Relaxed structures from a DFT study of these cases:
- a layer of atomic H on the Al-terminated θ-CuAl2(001) surface; 9.6 H atoms/nm²
- subsurface interstitial H under the Al-terminated θ-CuAl2(001) surface
- inward diffusion of H at the Al-terminated θ-CuAl2(001) surface
- outward diffusion of H at the Al-terminated θ-CuAl2(001) surface
- the transition state for diffusion of H into the Al-terminated θ-CuAl2(001) surface

They can include metastable forms, forms that only their symmetry keeps from distorting, and reference structures, such as a clean host or a free molecule. Many lattices were held, and may come from another functional. Learned potentials proposed many of the starting structures, and made any amorphous part.

A slab (48 Al, 20 Cu and 7 H atoms), relaxed in rev-vdW-DF2 with the first 24 atoms held:
75
Lattice="8.5418 0 0 0 8.5418 0 0 0 25.7" pbc="T T F"
Al 2.135 0.783 5.5
Al 5.054 2.135 5.5
Al 7.758 2.135 5.5
Al 2.135 3.488 5.5
Al 6.406 5.054 5.5
Al 0.783 6.406 5.5
Al 3.488 6.406 5.5
Al 6.406 7.758 5.5
Cu 0 0 6.717
Cu 4.271 0 6.717
Cu 0 4.271 6.717
Cu 4.271 4.271 6.717
Al 6.406 0.783 7.934
Al 0.783 2.135 7.934
Al 3.488 2.135 7.934
Al 6.406 3.488 7.934
Al 2.135 5.054 7.934
Al 5.054 6.406 7.934
Al 7.758 6.406 7.934
Al 2.135 7.758 7.934
Cu 0 0 9.15
Cu 4.271 0 9.15
Cu 0 4.271 9.15
Cu 4.271 4.271 9.15
Al 7.762 2.133 10.344
Al 2.138 3.492 10.347
Al 6.4 5.052 10.344
Al 0.777 6.411 10.348
Al 2.139 0.775 10.357
Al 5.035 2.133 10.371
Al 3.503 6.412 10.363
Al 6.399 7.769 10.358
Cu 8.538 4.27 11.51
Cu 4.266 0.006 11.618
Cu 8.54 0.007 11.562
Cu 4.268 4.273 11.57
Al 0.809 2.14 12.72
Al 6.398 3.475 12.714
Al 2.137 5.065 12.709
Al 7.732 6.413 12.704
Al 6.397 0.767 12.771
Al 3.49 2.143 12.794
Al 5.032 6.417 12.779
Al 2.137 7.784 12.771
Cu 8.539 4.267 13.883
Cu 0 0.014 13.98
Cu 4.279 4.281 14.001
Cu 4.268 0.012 14.084
Al 7.616 2.144 15.006
Al 6.42 5.201 15.03
Al 0.907 6.411 14.973
Al 2.145 3.457 15.095
Al 2.158 0.702 15.297
Al 4.915 2.131 15.29
Al 3.593 6.431 15.297
Al 6.39 7.867 15.296
Cu 8.529 4.272 16.308
Cu 8.515 0.046 16.447
Cu 4.238 4.282 16.499
Cu 4.276 0.004 16.633
Al 0.862 2.186 17.189
Al 6.431 3.434 17.181
Al 2.026 5.279 17.3
Al 7.835 6.385 17.261
Al 2.034 7.888 17.836
Al 6.447 0.496 17.87
Al 3.738 2.158 17.871
Al 4.715 6.352 17.886
H 6.562 2.219 18.33
H 6.502 6.268 18.287
H 2.038 2.361 18.37
H 1.982 8.53 19.311
H 4.297 2.233 19.373
H 4.266 6.299 19.426
H 6.573 8.524 19.384

A slab (48 Al, 20 Cu and 7 H atoms), relaxed in rev-vdW-DF2 with the first 24 atoms held:
75
Lattice="8.5418 0 0 0 8.5418 0 0 0 25.7" pbc="T T F"
Al 2.135 0.783 5.5
Al 5.054 2.135 5.5
Al 7.758 2.135 5.5
Al 2.135 3.488 5.5
Al 6.406 5.054 5.5
Al 0.783 6.406 5.5
Al 3.488 6.406 5.5
Al 6.406 7.758 5.5
Cu 0 0 6.717
Cu 4.271 0 6.717
Cu 0 4.271 6.717
Cu 4.271 4.271 6.717
Al 6.406 0.783 7.934
Al 0.783 2.135 7.934
Al 3.488 2.135 7.934
Al 6.406 3.488 7.934
Al 2.135 5.054 7.934
Al 5.054 6.406 7.934
Al 7.758 6.406 7.934
Al 2.135 7.758 7.934
Cu 0 0 9.15
Cu 4.271 0 9.15
Cu 0 4.271 9.15
Cu 4.271 4.271 9.15
Al 2.139 0.781 10.343
Al 5.06 2.142 10.345
Al 0.791 6.403 10.344
Al 6.41 7.763 10.346
Al 7.786 2.139 10.367
Al 2.14 3.5 10.359
Al 6.409 5.044 10.357
Al 3.519 6.406 10.371
Cu 4.277 0.015 11.541
Cu 0.007 8.529 11.537
Cu 0.003 4.284 11.588
Cu 4.276 4.271 11.592
Al 6.409 0.794 12.712
Al 0.789 2.139 12.734
Al 3.486 2.151 12.744
Al 2.139 7.749 12.718
Al 6.402 3.511 12.779
Al 2.132 5.041 12.778
Al 5.062 6.418 12.755
Al 7.741 6.408 12.753
Cu 4.272 0.03 13.944
Cu 0.008 8.523 13.936
Cu 4.275 4.284 14.039
Cu 8.541 4.289 14.03
Al 2.129 0.931 15.038
Al 7.666 2.131 15.006
Al 3.403 6.428 15.033
Al 6.417 7.722 15.104
Al 4.987 2.172 15.229
Al 0.712 6.4 15.212
Al 2.145 3.597 15.3
Al 6.427 4.974 15.303
Cu 4.298 0.057 16.402
Cu 0.009 8.497 16.402
Cu 0.03 4.333 16.539
Cu 4.268 4.252 16.554
Al 5.128 6.448 17.222
Al 2.206 7.696 17.177
Al 6.507 1.011 17.296
Al 0.721 2.102 17.286
Al 3.84 2.082 17.841
Al 6.484 3.618 17.836
Al 8.02 6.44 17.819
Al 2.181 4.756 17.876
H 2.066 1.999 18.293
H 2.273 6.478 18.325
H 6.335 6.632 18.368
H 6.508 4.265 19.31
H 0.049 6.548 19.315
H 4.296 1.99 19.379
H 2.172 4.244 19.395

A slab (48 Al, 20 Cu and 7 H atoms), relaxed in rev-vdW-DF2 with the first 24 atoms held:
75
Lattice="8.5418 0 0 0 8.5418 0 0 0 25.7" pbc="T T F"
Al 2.135 0.783 5.5
Al 5.054 2.135 5.5
Al 7.758 2.135 5.5
Al 2.135 3.488 5.5
Al 6.406 5.054 5.5
Al 0.783 6.406 5.5
Al 3.488 6.406 5.5
Al 6.406 7.758 5.5
Cu 0 0 6.717
Cu 4.271 0 6.717
Cu 0 4.271 6.717
Cu 4.271 4.271 6.717
Al 6.406 0.783 7.934
Al 0.783 2.135 7.934
Al 3.488 2.135 7.934
Al 6.406 3.488 7.934
Al 2.135 5.054 7.934
Al 5.054 6.406 7.934
Al 7.758 6.406 7.934
Al 2.135 7.758 7.934
Cu 0 0 9.15
Cu 4.271 0 9.15
Cu 0 4.271 9.15
Cu 4.271 4.271 9.15
Al 7.764 2.133 10.346
Al 2.142 3.481 10.345
Al 0.782 6.403 10.342
Al 6.403 7.75 10.344
Al 2.139 0.756 10.367
Al 5.045 2.133 10.357
Al 6.406 5.023 10.372
Al 3.501 6.402 10.359
Cu 0.015 4.265 11.541
Cu 8.529 8.535 11.536
Cu 4.271 4.265 11.591
Cu 4.285 8.54 11.587
Al 0.793 2.132 12.713
Al 2.15 5.058 12.744
Al 7.75 6.402 12.718
Al 2.139 7.755 12.733
Al 6.407 0.801 12.752
Al 3.51 2.139 12.781
Al 6.418 3.481 12.755
Al 5.039 6.409 12.779
Cu 0.03 4.27 13.943
Cu 8.521 8.534 13.935
Cu 4.29 0.001 14.03
Cu 4.282 4.268 14.038
Al 2.13 0.867 15.007
Al 6.427 5.138 15.033
Al 0.93 6.415 15.042
Al 7.723 2.126 15.102
Al 2.172 3.55 15.226
Al 6.402 7.829 15.21
Al 4.973 2.115 15.302
Al 3.595 6.399 15.302
Cu 0.058 4.246 16.4
Cu 8.501 8.532 16.399
Cu 4.338 8.51 16.538
Cu 4.251 4.273 16.552
Al 6.448 3.413 17.221
Al 7.696 6.337 17.176
Al 1.009 2.037 17.295
Al 2.109 7.847 17.305
Al 6.444 0.521 17.819
Al 3.619 2.055 17.832
Al 2.08 4.713 17.834
Al 4.757 6.359 17.873
H 6.479 6.266 18.326
H 1.995 6.486 18.291
H 6.635 2.207 18.367
H 4.267 2.038 19.306
H 6.553 8.492 19.315
H 1.993 4.244 19.369
H 4.242 6.37 19.39

A slab (48 Al, 20 Cu and 7 H atoms), relaxed in rev-vdW-DF2 with the first 24 atoms held:
75
Lattice="8.5418 0 0 0 8.5418 0 0 0 25.7" pbc="T T F"
Al 2.135 0.783 5.5
Al 5.054 2.135 5.5
Al 7.758 2.135 5.5
Al 2.135 3.488 5.5
Al 6.406 5.054 5.5
Al 0.783 6.406 5.5
Al 3.488 6.406 5.5
Al 6.406 7.758 5.5
Cu 0 0 6.717
Cu 4.271 0 6.717
Cu 0 4.271 6.717
Cu 4.271 4.271 6.717
Al 6.406 0.783 7.934
Al 0.783 2.135 7.934
Al 3.488 2.135 7.934
Al 6.406 3.488 7.934
Al 2.135 5.054 7.934
Al 5.054 6.406 7.934
Al 7.758 6.406 7.934
Al 2.135 7.758 7.934
Cu 0 0 9.15
Cu 4.271 0 9.15
Cu 0 4.271 9.15
Cu 4.271 4.271 9.15
Al 7.761 2.132 10.346
Al 2.142 3.493 10.345
Al 0.778 6.408 10.344
Al 2.141 0.764 10.364
Al 5.044 2.132 10.363
Al 6.403 5.043 10.352
Al 3.506 6.409 10.361
Al 6.4 7.767 10.355
Cu 0.005 4.272 11.53
Cu 4.272 0 11.613
Cu 4.272 4.274 11.585
Cu 8.538 8.54 11.558
Al 6.399 0.782 12.747
Al 0.81 2.135 12.703
Al 6.404 3.468 12.712
Al 2.143 5.079 12.701
Al 7.73 6.412 12.703
Al 2.138 7.753 12.736
Al 3.513 2.139 12.768
Al 5.044 6.416 12.765
Cu 0.006 4.282 13.91
Cu 4.277 4.284 14.023
Cu 8.526 8.538 13.968
Cu 4.279 8.539 14.077
Al 7.626 2.134 14.998
Al 2.147 3.447 15.024
Al 6.413 5.18 15.004
Al 0.932 6.415 15.017
Al 2.135 0.808 15.067
Al 4.941 2.122 15.292
Al 3.64 6.42 15.319
Al 6.386 7.868 15.26
Cu 0.027 4.259 16.34
Cu 8.513 0.009 16.443
Cu 4.289 4.267 16.53
Cu 4.312 0.017 16.637
Al 0.896 2.134 17.145
Al 7.678 6.347 17.149
Al 6.481 3.408 17.172
Al 2.104 5.017 17.283
Al 2.096 7.81 17.33
Al 6.484 0.504 17.853
Al 3.789 2.162 17.874
Al 4.783 6.366 17.89
H 6.578 2.215 18.348
H 6.504 6.25 18.344
H 2.059 2.179 18.356
H 1.972 6.391 18.357
H 4.276 2.215 19.403
H 4.257 6.304 19.404
H 6.585 8.513 19.364

A slab (48 Al, 20 Cu and 7 H atoms), relaxed in rev-vdW-DF2 with the first 24 atoms held:
75
Lattice="8.5418 0 0 0 8.5418 0 0 0 25.7" pbc="T T F"
Al 2.135 0.783 5.5
Al 5.054 2.135 5.5
Al 7.758 2.135 5.5
Al 2.135 3.488 5.5
Al 6.406 5.054 5.5
Al 0.783 6.406 5.5
Al 3.488 6.406 5.5
Al 6.406 7.758 5.5
Cu 0 0 6.717
Cu 4.271 0 6.717
Cu 0 4.271 6.717
Cu 4.271 4.271 6.717
Al 6.406 0.783 7.934
Al 0.783 2.135 7.934
Al 3.488 2.135 7.934
Al 6.406 3.488 7.934
Al 2.135 5.054 7.934
Al 5.054 6.406 7.934
Al 7.758 6.406 7.934
Al 2.135 7.758 7.934
Cu 0 0 9.15
Cu 4.271 0 9.15
Cu 0 4.271 9.15
Cu 4.271 4.271 9.15
Al 7.765 2.133 10.347
Al 2.145 3.495 10.341
Al 0.778 6.408 10.349
Al 2.145 0.767 10.362
Al 5.04 2.13 10.378
Al 6.401 5.046 10.351
Al 3.514 6.412 10.377
Al 6.396 7.766 10.358
Cu 0.004 4.268 11.519
Cu 4.272 0.002 11.62
Cu 4.274 4.275 11.589
Cu 8.535 8.541 11.556
Al 0.825 2.128 12.708
Al 6.407 3.471 12.713
Al 2.146 5.063 12.703
Al 7.721 6.407 12.698
Al 6.39 0.768 12.775
Al 3.517 2.136 12.796
Al 5.038 6.427 12.8
Al 2.144 7.763 12.752
Cu 0.01 4.259 13.889
Cu 4.3 4.283 14.034
Cu 8.522 8.533 13.963
Cu 4.28 0.006 14.12
Al 7.638 2.132 14.998
Al 6.455 5.199 15.036
Al 0.928 6.394 14.971
Al 2.12 0.768 15.114
Al 2.174 3.482 15.075
Al 4.951 2.119 15.319
Al 6.399 7.855 15.331
Al 3.634 6.435 15.355
Cu 0.059 4.259 16.318
Cu 0.008 0.041 16.437
Cu 4.314 4.263 16.52
Cu 4.361 0.028 16.719
Al 0.921 2.156 17.152
Al 6.52 3.425 17.176
Al 7.874 6.356 17.247
Al 2.112 5.088 17.386
Al 2.01 7.653 17.436
Al 6.582 0.524 17.884
Al 3.806 2.272 17.931
Al 4.88 6.273 17.873
H 3.351 0.204 18.025
H 2.073 2.22 18.376
H 6.614 2.245 18.365
H 6.622 6.241 18.366
H 6.653 0.006 19.401
H 4.333 6.35 19.381
H 4.312 2.286 19.451

A slab (48 Al, 20 Cu and 7 H atoms), relaxed in rev-vdW-DF2 with the first 24 atoms held:
75
Lattice="8.5418 0 0 0 8.5418 0 0 0 25.7" pbc="T T F"
Al 2.135 0.783 5.5
Al 5.054 2.135 5.5
Al 7.758 2.135 5.5
Al 2.135 3.488 5.5
Al 6.406 5.054 5.5
Al 0.783 6.406 5.5
Al 3.488 6.406 5.5
Al 6.406 7.758 5.5
Cu 0 0 6.717
Cu 4.271 0 6.717
Cu 0 4.271 6.717
Cu 4.271 4.271 6.717
Al 6.406 0.783 7.934
Al 0.783 2.135 7.934
Al 3.488 2.135 7.934
Al 6.406 3.488 7.934
Al 2.135 5.054 7.934
Al 5.054 6.406 7.934
Al 7.758 6.406 7.934
Al 2.135 7.758 7.934
Cu 0 0 9.15
Cu 4.271 0 9.15
Cu 0 4.271 9.15
Cu 4.271 4.271 9.15
Al 2.144 3.501 10.342
Al 2.143 0.757 10.358
Al 5.036 2.133 10.379
Al 7.755 2.133 10.35
Al 6.4 5.044 10.355
Al 0.773 6.408 10.355
Al 3.512 6.41 10.379
Al 6.398 7.769 10.36
Cu 8.541 4.27 11.528
Cu 8.534 0.002 11.555
Cu 4.275 4.279 11.592
Cu 4.276 8.539 11.615
Al 0.856 2.137 12.653
Al 6.401 3.467 12.724
Al 2.144 5.07 12.704
Al 7.722 6.413 12.703
Al 2.14 7.768 12.742
Al 6.396 0.779 12.757
Al 3.519 2.142 12.758
Al 5.028 6.42 12.792
Cu 0 4.286 13.906
Cu 4.289 4.279 14.046
Cu 8.519 8.531 13.963
Cu 4.277 0.014 14.094
Al 7.796 2.144 14.94
Al 6.423 5.219 15.041
Al 0.91 6.418 15.003
Al 2.105 0.77 15.132
Al 2.12 3.499 15.085
Al 4.652 2.136 15.339
Al 3.621 6.431 15.333
Al 6.373 7.855 15.304
H 6.334 2.201 15.871
Cu 8.523 4.256 16.348
Cu 8.483 0.059 16.447
Cu 4.223 4.291 16.57
Cu 4.275 0.016 16.678
Al 0.89 2.159 17.182
Al 6.418 3.523 17.248
Al 7.82 6.383 17.255
Al 2.023 5.13 17.38
Al 2.029 7.728 17.421
Al 6.442 0.431 17.916
Al 3.78 2.164 17.945
Al 4.668 6.371 17.943
H 6.508 2.182 18.262
H 6.491 6.273 18.294
H 2.043 2.19 18.402
H 6.614 8.531 19.448
H 4.268 2.241 19.47
H 4.287 6.312 19.501

A slab (48 Al, 20 Cu and 7 H atoms), relaxed in rev-vdW-DF2 with the first 24 atoms held:
75
Lattice="8.5418 0 0 0 8.5418 0 0 0 25.7" pbc="T T F"
Al 2.135 0.783 5.5
Al 5.054 2.135 5.5
Al 7.758 2.135 5.5
Al 2.135 3.488 5.5
Al 6.406 5.054 5.5
Al 0.783 6.406 5.5
Al 3.488 6.406 5.5
Al 6.406 7.758 5.5
Cu 0 0 6.717
Cu 4.271 0 6.717
Cu 0 4.271 6.717
Cu 4.271 4.271 6.717
Al 6.406 0.783 7.934
Al 0.783 2.135 7.934
Al 3.488 2.135 7.934
Al 6.406 3.488 7.934
Al 2.135 5.054 7.934
Al 5.054 6.406 7.934
Al 7.758 6.406 7.934
Al 2.135 7.758 7.934
Cu 0 0 9.15
Cu 4.271 0 9.15
Cu 0 4.271 9.15
Cu 4.271 4.271 9.15
Al 2.141 3.493 10.348
Al 6.397 5.035 10.348
Al 6.395 7.771 10.348
Al 2.139 0.762 10.369
Al 5.036 2.13 10.383
Al 7.766 2.132 10.35
Al 0.785 6.407 10.352
Al 3.513 6.407 10.372
Cu 0.005 4.268 11.528
Cu 4.263 0.004 11.618
Cu 4.262 4.262 11.592
Cu 8.538 8.54 11.558
Al 7.681 6.408 12.644
Al 0.819 2.13 12.717
Al 6.399 3.465 12.718
Al 2.144 5.071 12.717
Al 5.019 6.41 12.749
Al 6.392 0.772 12.755
Al 3.509 2.136 12.806
Al 2.137 7.763 12.756
Cu 0.018 4.249 13.906
Cu 8.531 0.02 13.968
Cu 4.282 4.278 14.046
Cu 4.277 8.541 14.096
Al 0.746 6.408 14.921
Al 7.624 2.133 15.013
Al 6.465 5.176 15.017
Al 2.166 3.457 15.115
Al 2.154 0.779 15.168
Al 4.934 2.116 15.318
Al 3.893 6.412 15.341
Al 6.419 7.869 15.289
H 2.183 6.41 15.943
Cu 0.03 4.257 16.349
Cu 8.537 0.011 16.455
Cu 4.265 4.254 16.575
Cu 4.306 0.008 16.676
Al 0.885 2.138 17.177
Al 6.472 3.421 17.194
Al 7.816 6.354 17.264
Al 2.075 5.064 17.455
Al 2.083 7.745 17.505
Al 6.489 0.49 17.873
Al 3.789 2.148 17.907
Al 4.709 6.351 17.979
H 6.514 6.273 18.322
H 2.047 2.182 18.395
H 6.579 2.211 18.351
H 4.271 2.202 19.438
H 6.628 8.528 19.391
H 4.325 6.295 19.534

A slab (48 Al, 20 Cu and 7 H atoms), relaxed in rev-vdW-DF2 with the first 24 atoms held:
75
Lattice="8.5418 0 0 0 8.5418 0 0 0 25.7" pbc="T T F"
Al 2.135 0.783 5.5
Al 5.054 2.135 5.5
Al 7.758 2.135 5.5
Al 2.135 3.488 5.5
Al 6.406 5.054 5.5
Al 0.783 6.406 5.5
Al 3.488 6.406 5.5
Al 6.406 7.758 5.5
Cu 0 0 6.717
Cu 4.271 0 6.717
Cu 0 4.271 6.717
Cu 4.271 4.271 6.717
Al 6.406 0.783 7.934
Al 0.783 2.135 7.934
Al 3.488 2.135 7.934
Al 6.406 3.488 7.934
Al 2.135 5.054 7.934
Al 5.054 6.406 7.934
Al 7.758 6.406 7.934
Al 2.135 7.758 7.934
Cu 0 0 9.15
Cu 4.271 0 9.15
Cu 0 4.271 9.15
Cu 4.271 4.271 9.15
Al 2.144 3.482 10.336
Al 6.408 5.052 10.349
Al 0.774 6.407 10.348
Al 2.144 0.759 10.364
Al 5.049 2.129 10.371
Al 7.77 2.128 10.354
Al 3.511 6.41 10.364
Al 6.404 7.769 10.351
Cu 0.013 4.271 11.531
Cu 4.277 0.005 11.613
Cu 4.279 4.268 11.579
Cu 0.008 8.535 11.562
Al 0.825 2.142 12.72
Al 6.417 3.458 12.708
Al 2.147 5.069 12.699
Al 5.051 6.424 12.75
Al 7.737 6.407 12.734
Al 6.414 0.765 12.759
Al 3.51 2.139 12.785
Al 2.159 7.77 12.75
Cu 0.021 4.28 13.924
Cu 4.269 4.277 14.01
Cu 0.009 8.539 13.972
Cu 4.307 0.018 14.089
Al 7.658 2.146 14.992
Al 6.388 5.17 14.97
Al 0.987 6.452 15.004
Al 2.168 0.842 15.126
Al 2.169 3.53 15.097
Al 4.974 2.137 15.275
Al 3.716 6.436 15.327
Al 6.455 7.849 15.308
H 7.639 5.756 16.246
Cu 0.046 0.094 16.442
Cu 0.056 4.363 16.405
Cu 4.36 4.287 16.531
Cu 4.387 0.038 16.644
Al 0.924 2.23 17.167
Al 6.524 3.372 17.189
Al 2.201 5.136 17.399
Al 2.198 7.789 17.402
Al 8.308 6.561 17.722
Al 6.549 0.487 17.862
Al 3.816 2.179 17.875
Al 4.931 6.366 17.88
H 6.73 6.259 18.322
H 2.086 2.232 18.381
H 6.59 2.187 18.37
H 4.307 2.231 19.404
H 4.408 6.308 19.399
H 6.702 8.497 19.373

A slab (48 Al, 20 Cu and 7 H atoms), relaxed in rev-vdW-DF2 with the first 24 atoms held:
75
Lattice="8.5418 0 0 0 8.5418 0 0 0 25.7" pbc="T T F"
Al 2.135 0.783 5.5
Al 5.054 2.135 5.5
Al 7.758 2.135 5.5
Al 2.135 3.488 5.5
Al 6.406 5.054 5.5
Al 0.783 6.406 5.5
Al 3.488 6.406 5.5
Al 6.406 7.758 5.5
Cu 0 0 6.717
Cu 4.271 0 6.717
Cu 0 4.271 6.717
Cu 4.271 4.271 6.717
Al 6.406 0.783 7.934
Al 0.783 2.135 7.934
Al 3.488 2.135 7.934
Al 6.406 3.488 7.934
Al 2.135 5.054 7.934
Al 5.054 6.406 7.934
Al 7.758 6.406 7.934
Al 2.135 7.758 7.934
Cu 0 0 9.15
Cu 4.271 0 9.15
Cu 0 4.271 9.15
Cu 4.271 4.271 9.15
Al 2.14 0.761 10.342
Al 5.025 2.133 10.347
Al 7.756 2.134 10.319
Al 2.141 3.495 10.322
Al 6.402 5.046 10.365
Al 0.767 6.408 10.368
Al 3.518 6.409 10.382
Al 6.4 7.769 10.366
Cu 0.014 4.274 11.549
Cu 4.265 4.282 11.604
Cu 0.004 8.538 11.575
Cu 4.267 8.535 11.628
Al 6.405 0.76 12.791
Al 0.519 2.136 12.76
H 2.174 2.134 12.817
Al 3.827 2.142 12.836
Al 6.409 3.506 12.767
Al 2.144 5.071 12.764
Al 5.035 6.418 12.813
Al 7.738 6.414 12.752
Al 2.138 7.772 12.8
Cu 8.537 0.005 14.024
Cu 0.017 4.277 13.967
Cu 4.27 0.003 14.128
Cu 4.272 4.288 14.082
Al 7.617 2.132 15.119
Al 6.423 5.184 15.095
Al 0.908 6.415 15.07
Al 2.153 3.494 15.208
Al 2.145 0.764 15.257
Al 6.387 7.862 15.331
Al 4.918 2.121 15.393
Al 3.629 6.419 15.373
Cu 8.536 4.259 16.422
Cu 8.493 0.03 16.518
Cu 4.252 4.28 16.612
Cu 4.284 0.005 16.706
Al 0.865 2.145 17.256
Al 6.438 3.453 17.279
Al 7.786 6.368 17.309
Al 2.051 5.111 17.455
Al 2.05 7.713 17.498
Al 6.44 0.486 17.932
Al 3.735 2.159 17.931
Al 4.685 6.367 17.996
H 6.553 2.21 18.401
H 6.482 6.287 18.365
H 2.01 2.176 18.482
H 4.263 2.196 19.448
H 4.288 6.306 19.549
H 6.569 8.527 19.451

A slab (48 Al, 20 Cu and 7 H atoms), relaxed in rev-vdW-DF2 with the first 24 atoms held:
75
Lattice="8.5418 0 0 0 8.5418 0 0 0 25.7" pbc="T T F"
Al 2.135 0.783 5.5
Al 5.054 2.135 5.5
Al 7.758 2.135 5.5
Al 2.135 3.488 5.5
Al 6.406 5.054 5.5
Al 0.783 6.406 5.5
Al 3.488 6.406 5.5
Al 6.406 7.758 5.5
Cu 0 0 6.717
Cu 4.271 0 6.717
Cu 0 4.271 6.717
Cu 4.271 4.271 6.717
Al 6.406 0.783 7.934
Al 0.783 2.135 7.934
Al 3.488 2.135 7.934
Al 6.406 3.488 7.934
Al 2.135 5.054 7.934
Al 5.054 6.406 7.934
Al 7.758 6.406 7.934
Al 2.135 7.758 7.934
Cu 0 0 9.15
Cu 4.271 0 9.15
Cu 0 4.271 9.15
Cu 4.271 4.271 9.15
Al 2.146 3.498 10.343
Al 6.391 5.037 10.323
Al 0.803 6.414 10.338
Al 6.393 7.772 10.349
Al 2.139 0.772 10.366
Al 5.042 2.136 10.383
Al 7.765 2.125 10.352
Al 3.516 6.413 10.38
Cu 0.008 4.265 11.523
Cu 4.27 0.013 11.622
Cu 4.271 4.28 11.596
Cu 8.537 8.532 11.571
Al 7.664 6.363 12.571
Al 0.831 2.133 12.705
Al 6.401 3.478 12.735
Al 2.137 5.088 12.701
Al 6.402 0.783 12.765
Al 3.517 2.151 12.808
Al 5.021 6.438 12.801
Al 2.161 7.807 12.765
Cu 0.016 4.24 13.903
Cu 0.016 0.045 14.011
Cu 4.279 4.305 14.043
Cu 4.303 0.04 14.112
H 8.06 7.005 14.258
Al 7.629 2.155 15.034
Al 6.439 5.232 15.046
Al 1.069 6.351 15.021
Al 2.172 3.478 15.101
Al 2.164 0.787 15.209
Al 4.94 2.161 15.328
Al 3.724 6.465 15.383
Al 6.362 7.945 15.394
Cu 0.036 4.317 16.333
Cu 8.508 0.128 16.52
Cu 4.31 4.306 16.559
Cu 4.278 0.069 16.715
Al 0.915 2.225 17.205
Al 6.502 3.451 17.203
Al 7.84 6.427 17.237
Al 2.11 5.117 17.402
Al 2.048 7.727 17.454
Al 6.452 0.552 17.946
Al 3.789 2.233 17.92
Al 4.747 6.398 17.962
H 6.548 6.317 18.314
H 2.063 2.258 18.429
H 6.575 2.278 18.399
H 4.292 2.291 19.444
H 6.605 0.032 19.455
H 4.35 6.308 19.512

A slab (48 Al, 20 Cu and 7 H atoms), relaxed in rev-vdW-DF2 with the first 24 atoms held:
75
Lattice="8.5418 0 0 0 8.5418 0 0 0 25.7" pbc="T T F"
Al 2.135 0.783 5.5
Al 5.054 2.135 5.5
Al 7.758 2.135 5.5
Al 2.135 3.488 5.5
Al 6.406 5.054 5.5
Al 0.783 6.406 5.5
Al 3.488 6.406 5.5
Al 6.406 7.758 5.5
Cu 0 0 6.717
Cu 4.271 0 6.717
Cu 0 4.271 6.717
Cu 4.271 4.271 6.717
Al 6.406 0.783 7.934
Al 0.783 2.135 7.934
Al 3.488 2.135 7.934
Al 6.406 3.488 7.934
Al 2.135 5.054 7.934
Al 5.054 6.406 7.934
Al 7.758 6.406 7.934
Al 2.135 7.758 7.934
Cu 0 0 9.15
Cu 4.271 0 9.15
Cu 0 4.271 9.15
Cu 4.271 4.271 9.15
Al 7.754 2.134 10.334
Al 2.136 3.497 10.349
Al 6.392 5.045 10.336
Al 0.78 6.412 10.346
Al 2.141 0.77 10.365
Al 5.019 2.141 10.369
Al 3.509 6.416 10.365
Al 6.401 7.767 10.377
Cu 8.539 4.257 11.523
Cu 0.002 0.014 11.557
Cu 4.269 0.001 11.626
Cu 4.247 4.282 11.588
Al 6.352 0.883 12.696
Al 0.777 2.153 12.728
Al 6.38 3.542 12.732
Al 2.123 5.082 12.716
Al 7.72 6.382 12.652
Al 3.461 2.144 12.795
Al 5.015 6.417 12.789
Al 2.118 7.785 12.763
H 6.971 7.944 13.811
Cu 8.523 4.308 13.918
Cu 8.51 0.043 13.998
Cu 4.246 4.281 14.034
Cu 4.216 0.025 14.103
Al 7.594 2.189 15.035
Al 0.887 6.421 15.019
Al 2.116 3.484 15.111
Al 6.39 5.215 15.056
Al 2.101 0.788 15.196
Al 4.906 2.131 15.306
Al 3.582 6.435 15.326
Al 6.259 7.864 15.491
Cu 8.505 4.255 16.357
Cu 8.438 0.059 16.489
Cu 4.221 4.291 16.537
Cu 4.211 0.049 16.698
Al 0.85 2.16 17.203
Al 6.405 3.459 17.218
Al 7.805 6.367 17.288
Al 2.016 5.124 17.378
Al 1.987 7.722 17.457
Al 3.724 2.209 17.889
Al 4.679 6.371 17.924
Al 6.397 0.534 17.952
H 6.482 6.298 18.327
H 2.004 2.22 18.419
H 6.526 2.254 18.383
H 4.244 2.254 19.41
H 6.535 0.003 19.457
H 4.271 6.3 19.474

A slab (48 Al, 20 Cu and 7 H atoms), relaxed in rev-vdW-DF2 with the first 24 atoms held:
75
Lattice="8.5418 0 0 0 8.5418 0 0 0 25.7" pbc="T T F"
Al 2.135 0.783 5.5
Al 5.054 2.135 5.5
Al 7.758 2.135 5.5
Al 2.135 3.488 5.5
Al 6.406 5.054 5.5
Al 0.783 6.406 5.5
Al 3.488 6.406 5.5
Al 6.406 7.758 5.5
Cu 0 0 6.717
Cu 4.271 0 6.717
Cu 0 4.271 6.717
Cu 4.271 4.271 6.717
Al 6.406 0.783 7.934
Al 0.783 2.135 7.934
Al 3.488 2.135 7.934
Al 6.406 3.488 7.934
Al 2.135 5.054 7.934
Al 5.054 6.406 7.934
Al 7.758 6.406 7.934
Al 2.135 7.758 7.934
Cu 0 0 9.15
Cu 4.271 0 9.15
Cu 0 4.271 9.15
Cu 4.271 4.271 9.15
Al 7.763 2.14 10.337
Al 2.129 3.514 10.338
Al 6.396 7.759 10.349
Al 2.136 0.775 10.351
Al 5.04 2.132 10.393
Al 6.395 5.042 10.35
Al 0.768 6.412 10.362
Al 3.501 6.412 10.372
Cu 8.532 4.285 11.537
Cu 0.005 0.004 11.557
Cu 4.258 0.001 11.607
Cu 4.269 4.282 11.599
Al 6.427 0.778 12.705
Al 0.733 2.147 12.743
Al 3.373 2.204 12.68
Al 6.398 3.496 12.737
Al 2.134 5.106 12.718
Al 7.719 6.427 12.722
Al 5.028 6.438 12.788
Al 2.125 7.81 12.763
H 4.747 1.607 13.807
Cu 0.004 4.296 13.928
Cu 8.496 0.019 13.99
Cu 4.25 0.018 14.116
Cu 4.257 4.332 14.055
Al 7.583 2.161 15.042
Al 0.913 6.437 15.026
Al 2.149 3.482 15.114
Al 6.413 5.214 15.053
Al 2.093 0.781 15.193
Al 6.379 7.885 15.315
Al 3.617 6.446 15.361
Al 4.903 2.177 15.495
Cu 0.006 4.289 16.356
Cu 8.493 0.067 16.478
Cu 4.257 4.306 16.591
Cu 4.27 0.052 16.692
Al 0.856 2.184 17.207
Al 6.48 3.495 17.265
Al 7.781 6.399 17.259
Al 2.052 5.126 17.396
Al 2.035 7.722 17.456
Al 6.456 0.524 17.901
Al 3.739 2.206 17.973
Al 4.694 6.413 17.959
H 6.489 6.298 18.333
H 2.01 2.193 18.434
H 6.551 2.246 18.389
H 6.578 0.017 19.419
H 4.259 2.249 19.489
H 4.287 6.325 19.508
